Relaxed point defects in Cu2HgSnSe2S2 (C2)

Each is one defect in a periodic cell, named by the atoms that it adds and removes. Nearby atoms may have rearranged, and its site needn't be the most stable one. Unless it was free, the lattice is the bulk crystal's, which may come from another functional.

One interstitial Zn atom (Cu12Hg6S12Se12Sn6Zn), loosely relaxed in r2SCAN:
49
Lattice="3.6998 -8.5722 5.1185 3.6998 8.5722 5.1185 -5.1469 0 10.2438" pbc="T T T"
S 0.626 1.304 1.963
Cu 1.239 -2.897 3.621
Cu 1.249 2.713 3.622
Se -0.529 -1.45 4.487
Hg 3.416 5.723 5.229
Hg 3.543 -0.228 5.271
Se 1.671 -4.217 5.638
Se 1.526 1.45 5.685
Cu -0.195 -0.107 6.475
S -1.865 1.314 7.115
S 4.387 4.188 7.117
S 4.448 -1.564 7.188
Sn 2.403 -2.846 7.685
Sn 2.369 2.881 7.664
S 0.561 -1.337 8.223
S 0.393 4.231 8.173
Cu 4.953 0.042 8.706
Cu -1.332 2.855 8.69
Cu -1.115 -2.718 8.785
Se 3.2 -4.318 9.626
Se -3.119 -1.345 9.634
Se 3.219 1.471 9.611
Hg 1.14 -5.853 10.219
Hg 1.024 5.552 10.336
Hg 1.05 0.078 10.432
Se -1.028 1.559 10.731
Se -0.882 -4.212 10.826
Se 5.14 -1.289 10.783
Cu 3.522 -2.944 11.601
Cu 3.703 2.785 11.579
Cu -2.668 0.058 11.651
S 1.837 -1.551 12.247
S 2.16 4.314 12.188
Sn -0.191 -2.775 12.839
Sn 6.031 0.011 12.818
Zn -1.337 2.108 13.005
S -2.228 -1.48 13.281
S 4.034 1.362 13.301
S -2.326 4.205 13.298
Cu 2.322 -0.042 13.862
Sn 0.466 4.14 14.045
Se 0.422 1.311 14.589
Se 0.663 -4.27 14.725
Hg -1.445 -5.804 15.273
Se 2.685 -1.389 15.886
Cu 0.902 2.771 16.572
Cu 0.997 -2.934 16.715
Sn 3.506 0.037 17.866
S 1.515 1.397 18.321

One interstitial Zn atom (Cu12Hg6S12Se12Sn6Zn, charge -2), loosely relaxed in r2SCAN:
49
Lattice="3.6998 -8.5722 5.1185 3.6998 8.5722 5.1185 -5.1469 0 10.2438" pbc="T T T"
S 1.35 1.293 2.352
Cu 1.244 -2.69 3.57
Cu 1.478 2.971 3.85
Se -0.458 -1.132 4.279
Hg 2.514 -6.489 5.116
Hg 3.716 5.894 5.152
Se 1.361 -4.048 5.59
Se 1.693 1.521 5.799
Cu -0.09 -0.072 6.431
S 4.352 -1.58 7.122
S 4.393 4.327 7.136
S -1.67 1.387 7.154
Sn 2.566 -8.11 7.325
Sn 2.406 -2.953 7.617
Sn 2.454 2.964 7.756
S 0.441 -1.532 8.124
S 0.517 4.332 8.293
Cu -1.223 -2.968 8.763
Cu -1.183 2.898 8.773
Cu 4.754 -0.143 8.851
Se 3.219 -4.315 9.645
Se -2.895 -1.502 9.655
Se 3.071 1.433 9.72
Hg 1.151 -5.998 10.238
Hg 1.129 6.094 10.24
Hg 1.161 -0.414 10.291
Zn -3.569 1.996 10.397
Se -0.774 1.475 10.742
Se -0.891 -4.314 10.813
Se 5.208 -1.43 10.834
Cu -2.386 -0.208 11.604
Cu 3.549 -2.962 11.679
Cu 3.489 2.858 11.673
S 1.812 4.312 12.167
S 1.876 -1.582 12.431
Sn -0.145 2.989 12.725
Sn -0.087 -3.027 12.89
Sn -0.179 -8 13.321
S 4.018 1.37 13.297
S -1.983 -1.577 13.371
S -2.061 4.363 13.358
Cu 2.458 -0.083 14.08
Se 0.652 1.526 14.639
Se 0.797 -4.228 14.965
Hg -1.381 -0.016 15.381
Se 2.835 -1.098 16.247
Cu 0.866 2.974 16.601
Cu 1.135 -2.692 16.864
S 1.053 1.24 18.006

One interstitial Zn atom (Cu12Hg6S12Se12Sn6Zn, charge -1, atomic moments summing to 0.7 μB), loosely relaxed in r2SCAN:
49
Lattice="3.6998 -8.5722 5.1185 3.6998 8.5722 5.1185 -5.1469 0 10.2438" pbc="T T T"
S 0.589 1.342 1.944
Cu 1.162 -2.887 3.633
Cu 1.217 2.693 3.635
Se -0.599 -1.435 4.508
Hg 3.521 -0.319 5.222
Hg 3.475 5.678 5.155
Se 1.659 -4.2 5.634
Se 1.54 1.442 5.686
Cu -0.193 -0.086 6.481
S -1.867 1.321 7.115
S 4.391 4.173 7.138
S 4.441 -1.559 7.202
Sn 2.4 -2.851 7.689
Sn 2.385 2.859 7.667
S 0.569 -1.332 8.219
S 0.403 4.21 8.161
Cu 4.963 0.038 8.73
Cu -1.324 2.849 8.696
Cu -1.112 -2.7 8.787
Se 3.192 -4.317 9.622
Se -3.076 -1.313 9.636
Se 3.212 1.45 9.615
Hg 1.107 -5.835 10.228
Hg 0.971 5.542 10.328
Hg 1.063 0.011 10.5
Se -0.979 1.543 10.728
Se -0.92 -4.249 10.784
Se 5.206 -1.316 10.767
Cu 3.591 -2.966 11.584
Cu -2.684 0.115 11.644
Cu 3.697 2.788 11.561
S 2.163 4.332 12.162
S 2 -1.527 12.252
Sn 6.027 0.026 12.8
Sn -0.194 -2.691 12.85
Zn -1.301 2.124 12.992
S -2.406 -1.399 13.29
S 4.047 1.381 13.291
S -2.359 4.167 13.287
Cu 2.334 -0.012 13.873
Sn 0.535 4.112 14.069
Se 0.401 1.288 14.604
Se 0.697 -4.305 14.765
Hg -1.43 -5.752 15.246
Se 2.652 -1.38 15.903
Cu 0.897 2.758 16.584
Cu 0.968 -2.948 16.721
Sn 3.514 0.037 17.876
S 1.518 1.388 18.33

One interstitial Zn atom (Cu12Hg6S12Se12Sn6Zn, charge +1, atomic moments summing to 0.8 μB), relaxed in r2SCAN:
49
Lattice="3.6998 -8.5722 5.1185 3.6998 8.5722 5.1185 -5.1469 0 10.2438" pbc="T T T"
S 0.739 1.434 1.99
Cu 1.28 -2.895 3.708
Cu 1.271 2.85 3.675
Se -0.366 -1.279 4.491
Hg 3.59 5.809 5.464
Se 1.723 1.49 5.644
Se 1.538 -4.23 5.72
Cu 0.012 -0.006 6.53
S -1.573 1.472 7.087
S 4.453 -1.533 7.192
S 4.425 4.219 7.193
Sn 2.417 -8.405 7.673
Sn 2.413 -2.829 7.674
Sn 2.413 2.881 7.676
S 0.372 -1.535 8.156
S 0.403 4.222 8.164
Cu -1.392 -2.893 8.757
Cu 4.825 -0.011 8.823
Cu -1.323 2.879 8.808
Se 3.284 -4.221 9.634
Se -3.134 -1.363 9.604
Se 3.101 1.481 9.699
Hg 1.239 5.812 9.893
Hg 1.058 -0.15 10.202
Hg 1.167 -5.718 10.299
Se -0.979 -4.225 10.798
Se -1.04 1.414 10.752
Se 5.193 -1.282 10.859
Cu 3.541 -2.894 11.648
Cu 3.548 2.828 11.67
Cu -2.707 0.015 11.787
S 1.683 4.215 12.2
S 1.84 -1.506 12.262
Sn -0.154 -8.096 12.805
Sn -0.161 -2.822 12.795
Sn -0.156 2.645 12.791
Zn -0.162 5.795 12.8
S -2.162 -1.511 13.339
S 4.095 1.427 13.361
S -1.995 4.219 13.382
Cu 2.381 0.029 13.808
Se 0.654 -4.227 14.79
Se 0.714 1.421 14.84
Hg -1.495 -5.721 15.294
Hg -1.384 -0.147 15.394
Se 2.823 -1.358 16.002
Cu 1.058 -2.894 16.822
Cu 1.004 2.88 16.781
S 1.255 1.47 18.498

One interstitial Zn atom (Cu24Hg12S24Se24Sn12Zn, charge +2), relaxed in r2SCAN:
97
Lattice="1.1263 8.5722 10.2404 -1.1263 8.5722 -10.2404 -12.5464 5.7148 0.0069" pbc="T T T"
Cu -5.12 11.3 -8.783
Cu -11.257 14.265 -8.801
S -6.675 12.827 -8.196
S -12.928 15.646 -8.102
Sn -8.673 11.486 -7.684
Sn -2.416 8.596 -7.628
S -10.682 12.805 -7.162
S -4.409 9.951 -7.129
Cu -6.119 8.553 -6.554
Cu -12.384 11.413 -6.592
Se -1.564 7.175 -5.668
Se -7.857 10.056 -5.715
Se -1.587 12.869 -5.623
Hg -9.957 14.309 -5.194
Hg -3.707 5.694 -5.075
Hg -3.721 11.342 -5.056
Se -12.08 10.009 -4.62
Se -5.808 7.215 -4.526
Se -5.787 12.923 -4.537
Se -12.079 15.76 -4.489
Cu -1.295 8.57 -3.682
Cu -7.499 11.403 -3.707
Cu -7.542 17.17 -3.686
Cu -1.285 14.26 -3.648
S -9.164 12.848 -3.153
S -2.942 4.261 -3.053
S -9.269 7.114 -3.109
S -2.974 15.666 -3.08
S -9.241 18.577 -3.115
S -2.974 9.936 -3.026
Sn -11.13 11.478 -2.789
Sn -4.982 14.352 -2.562
Sn -11.24 17.269 -2.584
Sn -4.984 8.607 -2.538
S -0.547 7.09 -1.981
S -6.985 9.952 -2.034
S -0.724 12.804 -1.998
S -6.971 15.699 -2.05
Cu -8.618 14.253 -1.463
Cu -2.345 5.728 -1.402
Cu -8.559 8.453 -1.441
Cu -2.437 11.439 -1.404
Se -10.558 10.057 -0.672
Se -4.129 7.19 -0.565
Se -4.177 12.942 -0.577
Se -10.312 15.823 -0.647
Hg -6.26 5.685 -0.004
Hg -12.541 8.126 0.006
Hg -6.284 11.424 -0.009
Zn -12.541 11.49 0.001
Hg -12.532 14.762 0.022
Hg -6.267 17.134 0.005
Hg -12.542 20.01 -0.002
Se -8.386 7.195 0.598
Se -2.222 10.103 0.648
Se -8.422 12.905 0.571
Se -2.109 15.788 0.606
Se -8.376 18.659 0.573
Se -1.974 4.352 0.668
Cu -10.206 11.436 1.388
Cu -3.861 14.294 1.44
Cu -10.112 17.159 1.414
Cu -3.921 8.548 1.46
S -5.575 9.988 2.042
S -11.99 12.804 1.989
S -5.567 15.677 2.029
S -11.828 18.527 2.001
Sn -7.581 8.664 2.542
Sn -7.566 14.34 2.533
Sn -1.306 11.556 2.588
Sn -1.416 5.769 2.787
S -9.605 9.973 3.049
S -9.588 15.65 3.034
S -3.312 12.857 3.111
S -3.376 7.15 3.157
Cu -5.044 5.711 3.714
Cu -4.999 11.441 3.691
Cu -11.256 14.271 3.697
Cu -11.241 8.569 3.757
Se -6.745 7.263 4.528
Se -0.468 10.051 4.495
Se -6.739 12.95 4.524
Hg -8.809 17.066 5.041
Hg -8.828 11.414 5.062
Hg -2.595 8.611 5.204
Se -4.69 10.119 5.732
Se -10.977 12.88 5.677
Cu -0.169 11.429 6.495
Cu -6.429 14.295 6.551
Sn -10.124 14.315 7.626
Sn -3.846 11.536 7.703
S 0.385 9.929 8.11
S -5.868 12.843 8.206
Cu -1.283 8.544 8.811
Cu -7.561 11.439 8.795
Se -3.017 10.069 9.644
Se -9.308 12.939 9.637
